Relaxed structures from a DFT study of O on As's site in GaAs (F-43m)

They can include metastable forms and reference structures, such as a clean host or a free molecule. Learned potentials proposed many of the starting structures, and made any amorphous part.

A periodic cell (As127Ga128O, charge +1), relaxed in HSE06:
256
Lattice="-11.367 11.367 11.367 11.367 -11.367 11.367 11.367 11.367 -11.367" pbc="T T T"
As 12.784 9.947 -9.942
Ga 11.363 8.523 -8.523
Ga 8.526 11.362 -8.524
As 12.785 7.104 -7.102
As 9.932 9.931 -7.1
As 7.105 12.785 -7.106
Ga 11.367 5.683 -5.678
Ga 17.049 5.678 -5.677
Ga 8.504 8.5 -5.682
Ga 14.209 8.522 -5.682
Ga 5.687 11.366 -5.682
Ga 11.363 11.358 -5.687
Ga 8.526 14.206 -5.688
As 9.944 7.102 -4.258
As 7.102 9.937 -4.261
As 12.787 9.942 -4.262
As 9.945 12.783 -4.267
As 7.105 15.625 -4.268
As 12.792 4.277 -4.247
As 4.277 18.449 -4.248
Ga 5.673 14.212 -2.852
Ga 11.369 2.846 -2.84
Ga 17.057 2.84 -2.84
Ga 8.52 5.681 -2.844
Ga 14.209 5.705 -2.816
Ga 5.68 8.513 -2.844
Ga 11.369 8.524 -2.835
Ga 2.842 11.366 -2.838
Ga 8.53 11.361 -2.843
As 12.79 1.423 -1.42
As 4.256 4.253 -1.428
As 9.945 4.266 -1.421
As 15.634 4.264 -1.418
As 7.104 7.103 -1.42
As 12.793 7.142 -1.379
As 4.264 9.937 -1.423
As 9.952 9.947 -1.409
As 1.418 12.785 -1.42
As 7.09 12.778 -1.435
As 4.257 15.625 -1.42
Ga 0.004 0.004 0.002
Ga 5.687 0.006 0.008
Ga 11.37 0.005 0.001
Ga 2.838 2.837 0.002
Ga 8.519 2.845 -0.005
Ga 14.213 2.841 0.001
Ga 0.003 5.681 -0.002
Ga 5.681 5.681 -0.005
Ga 11.37 5.686 0.002
Ga 2.842 8.5 -0.021
Ga 8.529 8.521 0.004
Ga 0 11.362 0.001
Ga 5.682 11.361 0.006
Ga 2.836 14.206 0.001
Ga 8.484 14.235 -0.041
Ga 5.668 17.058 -0.008
Ga 2.835 19.889 0.008
As 7.105 -1.416 1.426
As 12.793 -1.417 1.42
As -1.421 1.42 1.423
As 4.262 1.424 1.425
As 9.942 1.422 1.417
As 15.645 1.417 1.407
As 1.422 4.263 1.422
As 7.103 4.266 1.42
As 12.789 4.261 1.421
As 4.267 7.102 1.419
As 9.95 7.105 1.425
As 1.425 9.931 1.407
As 7.116 9.947 1.427
As -1.42 12.786 1.421
As 4.258 12.783 1.42
As 9.904 12.765 1.379
As 1.419 15.634 1.417
As 7.086 15.635 1.416
As 4.257 18.471 1.426
Ga 5.673 -2.831 2.839
Ga 11.366 -2.828 2.841
Ga 2.838 0.003 2.843
Ga 8.526 0.005 2.845
Ga 14.218 0.004 2.839
Ga -0.003 2.844 2.842
Ga 5.685 2.846 2.844
Ga 11.364 2.842 2.84
Ga 17.052 2.84 2.838
Ga 2.846 5.683 2.843
Ga 8.527 5.686 2.845
Ga 14.205 5.682 2.846
Ga 0.002 8.523 2.838
Ga 5.69 8.524 2.844
Ga 11.366 8.528 2.841
Ga -2.841 11.371 2.846
Ga 2.838 11.358 2.839
Ga 0 14.211 2.84
Ga 5.669 14.21 2.841
Ga -2.845 17.048 2.845
Ga 2.836 17.05 2.845
Ga 8.521 11.363 2.87
As 12.786 -4.252 4.262
As 7.09 -4.248 4.272
As 4.258 -1.417 4.266
As 9.945 -1.417 4.268
As 15.633 -1.421 4.262
As 1.418 1.423 4.265
As 7.105 1.423 4.265
As 12.785 1.419 4.261
As -1.425 4.267 4.261
As 4.278 4.277 4.267
As 9.946 4.261 4.264
As 15.629 4.259 4.26
As 1.423 7.104 4.261
As 7.146 7.142 4.268
As 12.791 7.109 4.266
As -1.417 9.947 4.26
As 4.263 9.942 4.262
As 10.059 10.041 4.264
As -4.268 12.784 4.266
As 1.423 12.79 4.261
As 7.093 12.789 4.262
As -1.42 15.63 4.264
As 4.258 15.63 4.268
Ga 11.395 -5.679 5.688
Ga 8.53 -2.84 5.69
Ga 14.211 -2.834 5.686
Ga 5.687 -0.001 5.685
Ga 11.363 0.004 5.693
Ga 2.851 2.845 5.68
Ga 8.526 2.841 5.689
Ga 14.205 2.841 5.681
Ga 0.003 5.683 5.679
Ga 5.709 5.705 5.684
Ga 11.371 5.682 5.68
Ga 17.054 5.676 5.678
Ga -2.834 8.522 5.678
Ga 2.842 8.522 5.685
Ga 14.232 8.495 5.707
Ga 8.589 8.585 5.682
Ga -5.653 11.344 5.707
Ga 0.001 11.37 5.681
Ga 5.676 11.364 5.686
Ga -2.841 14.204 5.68
Ga 2.838 14.212 5.693
Ga 8.521 14.18 5.688
As 4.264 -4.26 7.113
As 9.952 -4.274 7.104
As 15.619 -4.279 7.094
As 7.102 -1.422 7.113
As 12.787 -1.421 7.109
As 4.266 1.422 7.105
As 9.932 1.417 7.12
As 15.625 1.417 7.1
As 1.426 4.263 7.1
As 7.107 4.264 7.109
As 12.784 4.259 7.104
As -1.416 7.103 7.099
As 4.271 7.107 7.106
As 9.956 7.112 7.098
As -4.24 9.932 7.119
As 1.424 9.95 7.1
As 7.12 9.956 7.094
As -1.417 12.791 7.104
As 4.263 12.789 7.108
As -4.27 15.62 7.098
Ga 11.366 -8.524 8.523
Ga 8.529 -5.687 8.53
Ga 14.207 -5.748 8.466
Ga 5.68 -2.839 8.538
Ga 11.369 -2.848 8.527
Ga 2.844 -0.003 8.518
Ga -0.001 2.843 8.511
Ga 5.684 2.84 8.532
Ga 11.363 2.84 8.527
Ga -2.85 5.691 8.511
Ga 2.848 5.678 8.524
Ga 8.528 5.689 8.523
Ga 14.202 5.676 8.529
Ga -5.679 8.521 8.53
Ga -0.003 8.535 8.515
Ga 5.696 8.528 8.522
Ga 11.366 8.54 8.51
Ga -2.834 11.373 8.529
Ga 2.842 11.366 8.529
Ga 8.589 11.369 8.466
Ga -5.699 14.21 8.51
Ga 8.504 -0.001 8.551
Ga -8.502 11.344 8.556
As 9.95 -7.108 9.946
As 7.104 -4.263 9.948
As 12.793 -4.304 9.909
As 9.944 -1.426 9.949
As 1.419 1.422 9.935
As -1.427 4.268 9.928
As 9.943 4.264 9.946
As -4.261 7.102 9.948
As 1.43 7.119 9.932
As 7.106 7.104 9.947
As 12.787 7.115 9.936
As 4.271 9.945 9.944
As -1.416 9.951 9.947
As 9.956 9.953 9.939
As -9.943 12.784 9.942
As -4.273 12.789 9.936
As 7.146 12.783 9.909
As 4.252 -1.411 9.963
As 7.067 1.416 9.988
As 4.261 4.256 9.958
As -7.09 9.932 9.969
Ga -0.026 5.724 11.326
Ga 5.709 11.366 11.346
Ga 8.527 -8.528 11.365
Ga 5.681 -5.678 11.37
Ga 2.84 -2.782 11.431
Ga 8.52 -2.839 11.37
Ga 0.028 -0.004 11.363
Ga 5.624 0.002 11.431
Ga 2.846 2.813 11.363
Ga 8.522 2.839 11.369
Ga 5.688 5.68 11.371
Ga 11.364 5.689 11.361
Ga -2.85 8.54 11.359
Ga 2.848 8.527 11.373
Ga 8.528 8.528 11.362
As 1.444 4.305 12.746
As 7.103 -7.103 12.785
As 4.256 -4.255 12.798
As 9.945 -4.262 12.785
As 7.097 -1.414 12.798
As 7.104 4.259 12.792
As -1.427 7.122 12.783
As 4.261 7.093 12.794
As 9.943 7.105 12.787
As 7.107 9.942 12.786
As 1.422 -1.326 12.901
As 4.167 1.42 12.901
Ga -0.289 3.131 13.92
Ga 8.519 -5.678 14.206
Ga 5.668 -2.827 14.208
Ga 5.681 2.843 14.208
Ga -2.883 5.725 14.183
Ga 2.846 5.688 14.237
Ga 5.684 8.519 14.211
Ga 2.726 0.115 14.503
As 7.094 -4.252 15.629
As 4.167 4.149 15.631
As 7.067 7.063 15.635
As 4.257 -1.415 15.676
As -1.463 4.305 15.653
O 1.721 1.121 15.93
Ga 0.294 0.115 16.936
Ga 2.726 2.547 16.935
Ga 5.624 5.619 17.049
As -1.308 1.42 18.376
As 1.422 4.15 18.376
As 1.467 -1.415 18.466
As 4.257 1.375 18.466
As -4.251 4.256 18.47

A periodic cell (As127Ga128O, charge +1), relaxed in DD-r2SCAN (8.6% exact exchange):
256
Lattice="-11.3152 11.3152 11.3152 11.3152 -11.3152 11.3152 11.3152 11.3152 -11.3152" pbc="T T T"
As 12.726 9.901 -9.897
Ga 11.311 8.484 -8.484
Ga 8.487 11.31 -8.485
As 12.727 7.071 -7.069
As 9.887 9.885 -7.068
As 7.072 12.727 -7.074
Ga 11.315 5.657 -5.652
Ga 16.971 5.652 -5.651
Ga 8.465 8.461 -5.656
Ga 14.145 8.483 -5.657
Ga 5.661 11.314 -5.656
Ga 11.311 11.306 -5.661
Ga 8.487 14.141 -5.662
As 12.733 4.257 -4.227
As 9.899 7.069 -4.238
As 7.069 9.892 -4.241
As 12.728 9.897 -4.243
As 9.9 12.725 -4.247
As 7.072 15.554 -4.248
As 4.256 18.366 -4.23
Ga 11.317 2.832 -2.827
Ga 16.978 2.826 -2.827
Ga 8.481 5.654 -2.831
Ga 14.144 5.678 -2.803
Ga 5.654 8.474 -2.831
Ga 11.317 8.485 -2.823
Ga 2.829 11.314 -2.825
Ga 8.491 11.309 -2.83
Ga 5.648 14.147 -2.837
As 12.732 1.416 -1.413
As 4.236 4.233 -1.422
As 9.899 4.246 -1.415
As 15.562 4.245 -1.411
As 7.072 7.07 -1.414
As 12.734 7.109 -1.373
As 4.244 9.892 -1.417
As 9.906 9.901 -1.404
As 1.412 12.727 -1.413
As 7.06 12.72 -1.426
As 4.238 15.554 -1.413
Ga 0.004 0.004 0.002
Ga 5.66 0.006 0.007
Ga 11.318 0.005 0.001
Ga 2.824 2.824 0.002
Ga 8.48 2.831 -0.006
Ga 14.148 2.828 0.001
Ga 0.002 5.655 -0.002
Ga 5.654 5.654 -0.005
Ga 11.318 5.66 0.002
Ga 2.829 8.461 -0.02
Ga 8.489 8.481 0.004
Ga 0 11.31 0.001
Ga 5.656 11.309 0.006
Ga 2.823 14.141 0.001
Ga 8.449 14.17 -0.037
Ga 5.643 16.98 -0.007
Ga 2.823 19.798 0.007
As 7.072 -1.41 1.419
As 12.734 -1.41 1.414
As -1.415 1.413 1.416
As 4.242 1.417 1.418
As 9.896 1.416 1.41
As 15.573 1.41 1.401
As 1.415 4.243 1.416
As 7.071 4.246 1.414
As 12.731 4.241 1.415
As 4.247 7.069 1.413
As 9.904 7.072 1.418
As 1.418 9.885 1.401
As 7.082 9.901 1.421
As -1.413 12.728 1.415
As 4.239 12.725 1.414
As 9.864 12.706 1.378
As 1.412 15.562 1.41
As 7.054 15.563 1.41
As 4.238 18.386 1.419
Ga 5.648 -2.82 2.826
Ga 11.314 -2.815 2.829
Ga 2.826 0.002 2.83
Ga 8.487 0.005 2.832
Ga 14.153 0.003 2.826
Ga -0.003 2.831 2.83
Ga 5.659 2.832 2.831
Ga 11.312 2.828 2.827
Ga 16.974 2.827 2.826
Ga 2.833 5.657 2.83
Ga 8.488 5.66 2.832
Ga 14.14 5.656 2.833
Ga 0.001 8.485 2.826
Ga 5.663 8.485 2.832
Ga 11.313 8.488 2.828
Ga -2.828 11.319 2.833
Ga 2.825 11.306 2.826
Ga 0 14.146 2.827
Ga 5.643 14.144 2.828
Ga -2.832 16.971 2.832
Ga 2.823 16.972 2.832
Ga 8.481 11.31 2.856
As 12.728 -4.233 4.243
As 4.24 -1.411 4.247
As 9.9 -1.41 4.248
As 15.562 -1.415 4.243
As 1.412 1.416 4.245
As 7.072 1.416 4.246
As 12.727 1.412 4.242
As -1.419 4.247 4.242
As 9.9 4.241 4.245
As 15.557 4.239 4.24
As 4.258 4.257 4.247
As 1.416 7.071 4.241
As 7.112 7.109 4.249
As 12.732 7.076 4.247
As -1.411 9.901 4.24
As 4.243 9.897 4.243
As 10.01 9.994 4.243
As -4.248 12.726 4.247
As 1.416 12.731 4.242
As 7.061 12.73 4.243
As -1.413 15.558 4.245
As 4.239 15.559 4.248
As 7.06 -4.231 4.253
Ga 11.342 -5.653 5.663
Ga 8.491 -2.827 5.664
Ga 14.146 -2.822 5.661
Ga 5.661 -0.001 5.659
Ga 11.311 0.003 5.667
Ga 2.838 2.832 5.654
Ga 8.487 2.828 5.663
Ga 14.141 2.828 5.655
Ga 0.002 5.657 5.653
Ga 5.682 5.678 5.659
Ga 11.319 5.656 5.654
Ga 16.975 5.65 5.652
Ga -2.822 8.483 5.652
Ga 2.829 8.483 5.659
Ga 8.549 8.545 5.657
Ga 14.165 8.458 5.679
Ga -5.63 11.294 5.679
Ga 0.001 11.318 5.655
Ga 5.65 11.312 5.661
Ga -2.828 14.14 5.654
Ga 2.825 14.147 5.667
Ga 8.481 14.117 5.663
As 9.906 -4.254 7.072
As 15.548 -4.259 7.062
As 4.244 -4.241 7.081
As 7.069 -1.416 7.081
As 12.728 -1.415 7.076
As 4.247 1.415 7.072
As 9.887 1.41 7.088
As 15.555 1.411 7.069
As 1.419 4.244 7.068
As 7.074 4.245 7.077
As 12.726 4.239 7.072
As -1.41 7.071 7.067
As 4.251 7.074 7.074
As 9.91 7.08 7.066
As -4.223 9.887 7.086
As 1.417 9.904 7.069
As 7.087 9.911 7.062
As -1.411 12.732 7.072
As 4.243 12.73 7.076
As -4.251 15.548 7.066
Ga 14.142 -5.721 8.428
Ga 8.549 11.316 8.428
Ga 11.313 -8.485 8.485
Ga 8.489 -5.661 8.492
Ga 5.654 -2.826 8.499
Ga 11.317 -2.835 8.488
Ga 2.831 -0.003 8.479
Ga 8.465 -0.001 8.512
Ga -0.001 2.829 8.473
Ga 5.659 2.826 8.493
Ga 11.311 2.827 8.488
Ga -2.837 5.665 8.473
Ga 2.834 5.652 8.485
Ga 8.489 5.663 8.484
Ga 14.138 5.65 8.49
Ga -5.654 8.482 8.491
Ga -0.004 8.495 8.478
Ga 5.669 8.489 8.484
Ga 11.315 8.503 8.47
Ga -8.465 11.294 8.515
Ga -2.822 11.321 8.49
Ga 2.829 11.314 8.49
Ga -5.675 14.143 8.47
As 9.904 -7.076 9.901
As 12.734 -4.284 9.864
As 7.072 -4.243 9.903
As 4.233 -1.405 9.917
As 9.898 -1.419 9.904
As 1.413 1.415 9.89
As 7.034 1.409 9.942
As -1.42 4.248 9.884
As 4.242 4.237 9.912
As 9.897 4.244 9.9
As -4.242 7.07 9.903
As 1.423 7.084 9.889
As 7.074 7.072 9.901
As 12.728 7.083 9.89
As -7.059 9.887 9.922
As -1.41 9.906 9.902
As 4.251 9.899 9.899
As 9.91 9.907 9.893
As -9.898 12.726 9.897
As -4.255 12.73 9.89
As 7.112 12.724 9.864
Ga 8.488 -8.489 11.313
Ga 5.654 -5.652 11.319
Ga 8.481 -2.826 11.319
Ga 0.026 -0.005 11.31
Ga 2.833 2.802 11.31
Ga 8.484 2.826 11.318
Ga -0.027 5.695 11.278
Ga 5.662 5.654 11.319
Ga 11.312 5.664 11.309
Ga -2.837 8.5 11.308
Ga 2.834 8.488 11.321
Ga 8.489 8.489 11.31
Ga 5.682 11.314 11.295
Ga 2.827 -2.77 11.379
Ga 5.599 0.001 11.379
As 7.071 -7.071 12.727
As 4.236 -4.236 12.74
As 9.899 -4.243 12.727
As 7.064 -1.408 12.74
As 7.072 4.239 12.734
As 1.438 4.279 12.694
As -1.42 7.089 12.725
As 4.242 7.061 12.736
As 9.897 7.073 12.729
As 7.074 9.896 12.728
As 1.414 -1.321 12.84
As 4.149 1.415 12.84
Ga -0.271 3.099 13.874
Ga 8.48 -5.652 14.141
Ga 5.64 -2.812 14.145
Ga 5.655 2.83 14.143
Ga -2.866 5.695 14.118
Ga 5.659 8.48 14.147
Ga 2.833 5.663 14.171
Ga 2.711 0.117 14.43
As 7.06 -4.232 15.558
As 4.234 -1.405 15.602
As 4.149 4.133 15.558
As -1.451 4.279 15.582
As 7.034 7.031 15.564
O 1.703 1.125 15.848
Ga 0.286 0.117 16.856
Ga 2.711 2.542 16.855
Ga 5.599 5.594 16.972
As -1.305 1.415 18.294
As 1.414 4.133 18.294
As 1.457 -1.405 18.378
As 4.233 1.371 18.378
As -4.233 4.237 18.387

A periodic cell (As127Ga128O, charge +1), relaxed in r2SCAN:
256
Lattice="-11.3358 11.3358 11.3358 11.3358 -11.3358 11.3358 11.3358 11.3358 -11.3358" pbc="T T T"
As 12.749 9.919 -9.915
Ga 11.332 8.5 -8.5
Ga 8.502 11.331 -8.501
As 12.75 7.084 -7.082
As 9.905 9.903 -7.081
As 7.085 12.75 -7.087
Ga 11.336 5.667 -5.663
Ga 17.002 5.662 -5.662
Ga 8.481 8.477 -5.667
Ga 14.171 8.498 -5.667
Ga 5.671 11.335 -5.666
Ga 11.332 11.326 -5.671
Ga 8.502 14.167 -5.672
As 12.752 9.915 -4.251
As 9.918 12.748 -4.255
As 7.085 15.582 -4.256
As 12.756 4.264 -4.235
As 9.917 7.082 -4.246
As 7.082 9.91 -4.249
As 4.264 18.4 -4.238
Ga 11.337 2.837 -2.832
Ga 17.009 2.831 -2.832
Ga 8.496 5.665 -2.836
Ga 14.17 5.688 -2.809
Ga 5.665 8.49 -2.836
Ga 11.338 8.5 -2.828
Ga 2.835 11.335 -2.83
Ga 8.507 11.33 -2.835
Ga 5.659 14.173 -2.842
As 12.755 1.419 -1.416
As 4.244 4.241 -1.424
As 9.917 4.254 -1.418
As 15.591 4.252 -1.414
As 7.085 7.083 -1.416
As 12.757 7.121 -1.376
As 4.252 9.91 -1.419
As 9.924 9.919 -1.406
As 7.073 12.744 -1.428
As 1.414 12.75 -1.416
As 4.245 15.582 -1.416
Ga 0.004 0.004 0.002
Ga 5.67 0.006 0.007
Ga 11.338 0.005 0.001
Ga 2.83 2.83 0.002
Ga 8.495 2.837 -0.006
Ga 14.174 2.833 0.001
Ga 0.002 5.666 -0.002
Ga 5.665 5.665 -0.005
Ga 11.338 5.67 0.002
Ga 2.835 8.477 -0.02
Ga 8.505 8.497 0.004
Ga 0 11.331 0.001
Ga 5.666 11.33 0.006
Ga 2.829 14.167 0.001
Ga 8.466 14.196 -0.035
Ga 5.653 17.011 -0.007
Ga 2.828 19.835 0.007
As 7.085 -1.412 1.422
As 12.757 -1.413 1.417
As -1.418 1.415 1.419
As 4.25 1.42 1.421
As 9.914 1.418 1.413
As 15.602 1.413 1.404
As 12.754 4.249 1.417
As 1.418 4.251 1.419
As 7.084 4.254 1.416
As 4.255 7.082 1.416
As 9.922 7.084 1.421
As 1.42 9.903 1.404
As 7.095 9.919 1.423
As 4.246 12.748 1.417
As 9.883 12.729 1.382
As -1.416 12.751 1.417
As 1.415 15.591 1.413
As 7.067 15.591 1.413
As 4.245 18.42 1.422
Ga 5.659 -2.826 2.831
Ga 11.335 -2.82 2.834
Ga 2.831 0.002 2.835
Ga 8.502 0.005 2.837
Ga 14.179 0.003 2.831
Ga -0.003 2.836 2.835
Ga 5.669 2.837 2.836
Ga 11.333 2.833 2.832
Ga 17.005 2.832 2.831
Ga 2.838 5.667 2.835
Ga 8.503 5.67 2.837
Ga 14.165 5.666 2.838
Ga 0.001 8.5 2.831
Ga 5.673 8.5 2.837
Ga 11.334 8.504 2.833
Ga -2.833 11.34 2.838
Ga 2.83 11.326 2.831
Ga 0 14.172 2.832
Ga 5.654 14.17 2.834
Ga -2.837 17.002 2.837
Ga 2.829 17.003 2.837
Ga 8.496 11.331 2.861
As 12.75 1.415 4.249
As 15.586 4.247 4.248
As -1.422 4.255 4.25
As 1.419 7.084 4.249
As -1.414 9.919 4.248
As 1.418 12.755 4.249
As 7.073 -4.24 4.26
As 12.751 -4.24 4.25
As 4.248 -1.414 4.254
As 9.918 -1.413 4.256
As 15.59 -1.417 4.251
As 1.415 1.419 4.253
As 7.085 1.419 4.254
As 9.918 4.249 4.253
As 4.266 4.264 4.255
As 7.125 7.121 4.256
As 12.756 7.089 4.254
As 4.25 9.915 4.251
As 10.028 10.011 4.251
As -4.256 12.749 4.254
As 7.074 12.754 4.25
As -1.416 15.587 4.253
As 4.246 15.587 4.256
Ga 11.362 -5.663 5.673
Ga 8.507 -2.833 5.674
Ga 14.172 -2.827 5.671
Ga 5.671 -0.001 5.669
Ga 11.332 0.003 5.678
Ga 2.843 2.837 5.665
Ga 8.502 2.833 5.673
Ga 14.167 2.833 5.666
Ga 0.002 5.667 5.663
Ga 5.693 5.688 5.669
Ga 11.34 5.666 5.664
Ga 17.006 5.661 5.662
Ga -2.827 8.499 5.662
Ga 2.834 8.498 5.669
Ga 14.191 8.474 5.69
Ga 8.564 8.56 5.667
Ga -5.64 11.314 5.69
Ga 0.001 11.338 5.666
Ga 5.66 11.333 5.671
Ga 8.496 14.143 5.673
Ga -2.833 14.165 5.664
Ga 2.83 14.173 5.678
As 9.924 -4.261 7.085
As 15.577 -4.266 7.075
As 4.252 -4.249 7.094
As 7.082 -1.419 7.094
As 12.752 -1.417 7.089
As 4.254 1.418 7.085
As 9.905 1.413 7.101
As 15.584 1.414 7.082
As 12.749 4.247 7.085
As 1.421 4.251 7.081
As 7.087 4.252 7.09
As -1.413 7.084 7.08
As 4.259 7.087 7.087
As 9.928 7.092 7.079
As -4.231 9.906 7.098
As 1.42 9.921 7.083
As 7.1 9.928 7.075
As -1.414 12.756 7.085
As 4.25 12.753 7.089
As -4.259 15.577 7.079
Ga 14.168 -5.731 8.444
Ga 8.564 11.337 8.444
Ga 11.334 -8.5 8.5
Ga 8.505 -5.672 8.507
Ga 5.665 -2.832 8.514
Ga 11.338 -2.84 8.504
Ga 2.836 -0.003 8.495
Ga 8.481 -0.001 8.527
Ga -0.001 2.834 8.488
Ga 5.669 2.831 8.508
Ga 11.332 2.832 8.504
Ga -2.842 5.675 8.488
Ga 2.839 5.662 8.501
Ga 8.504 5.673 8.5
Ga 14.164 5.661 8.505
Ga -5.664 8.498 8.506
Ga -0.004 8.51 8.494
Ga 5.679 8.504 8.5
Ga 11.335 8.519 8.485
Ga -8.481 11.314 8.53
Ga -2.827 11.341 8.505
Ga 2.834 11.335 8.506
Ga -5.685 14.17 8.485
As 9.922 -7.089 9.92
As 7.085 -4.251 9.921
As 12.757 -4.292 9.882
As 4.241 -1.407 9.934
As 9.917 -1.422 9.922
As 1.416 1.418 9.909
As 4.25 4.245 9.929
As -1.422 4.256 9.902
As 9.916 4.252 9.918
As -4.25 7.083 9.921
As 1.426 7.096 9.908
As 7.087 7.085 9.919
As 12.752 7.096 9.908
As -7.072 9.906 9.94
As -1.413 9.924 9.92
As 4.259 9.917 9.917
As 9.928 9.925 9.912
As -9.916 12.749 9.915
As 7.125 12.748 9.882
As -4.263 12.753 9.908
As 7.048 1.412 9.96
Ga 8.503 -8.505 11.334
Ga 5.665 -5.663 11.339
Ga 8.496 -2.832 11.339
Ga 0.026 -0.005 11.331
Ga 2.838 2.807 11.331
Ga 8.499 2.831 11.338
Ga -0.027 5.704 11.3
Ga 5.672 5.664 11.34
Ga 11.332 5.674 11.33
Ga -2.842 8.516 11.328
Ga 2.839 8.503 11.342
Ga 8.504 8.504 11.331
Ga 5.693 11.335 11.316
Ga 2.832 -2.776 11.399
Ga 5.609 0.001 11.399
As 1.44 4.286 12.718
As -1.422 7.102 12.748
As 7.084 -7.084 12.75
As 9.917 -4.25 12.75
As 4.244 -4.244 12.763
As 7.077 -1.411 12.763
As 7.085 4.247 12.757
As 4.25 7.075 12.759
As 9.916 7.086 12.752
As 7.087 9.914 12.752
As 1.416 -1.325 12.863
As 4.158 1.418 12.863
Ga -0.264 3.097 13.907
Ga -2.87 5.704 14.144
Ga 8.495 -5.662 14.167
Ga 5.651 -2.817 14.17
Ga 5.666 2.835 14.169
Ga 2.838 5.673 14.197
Ga 5.669 8.496 14.173
Ga 2.715 0.119 14.455
As 7.073 -4.24 15.586
As 4.241 -1.407 15.63
As 4.158 4.141 15.586
As -1.453 4.286 15.611
As 7.048 7.044 15.592
O 1.701 1.132 15.872
Ga 0.284 0.119 16.885
Ga 2.715 2.549 16.885
Ga 5.609 5.605 17.003
As -1.308 1.418 18.328
As 1.416 4.141 18.328
As 1.459 -1.407 18.411
As 4.241 1.374 18.411
As -4.241 4.245 18.421
